Relaxed crystal structures

Co2Ge3O8 (Pmn21), relaxed in r2SCAN:
{"group": "Pmn2_1", "cell": {"a": 5.785, "b": 4.919, "c": 9.387}, "sites": [["Co", "2a", 0, 0.1696, 0], ["Co", "2a", 0, 0.1783, 0.3956], ["Ge", "2a", 0, 0.8214, 0.6827], ["Ge", "4b", 0.2369, 0.6678, 0.1822], ["O", "2a", 0, 0.1545, 0.7897], ["O", "2a", 0, 0.4885, 0.5757], ["O", "2a", 0, 0.5429, 0.0658], ["O", "2a", 0, 0.8169, 0.2901], ["O", "4b", 0.2188, 0.0168, 0.5671], ["O", "4b", 0.2361, 0.6527, 0.7837]]}
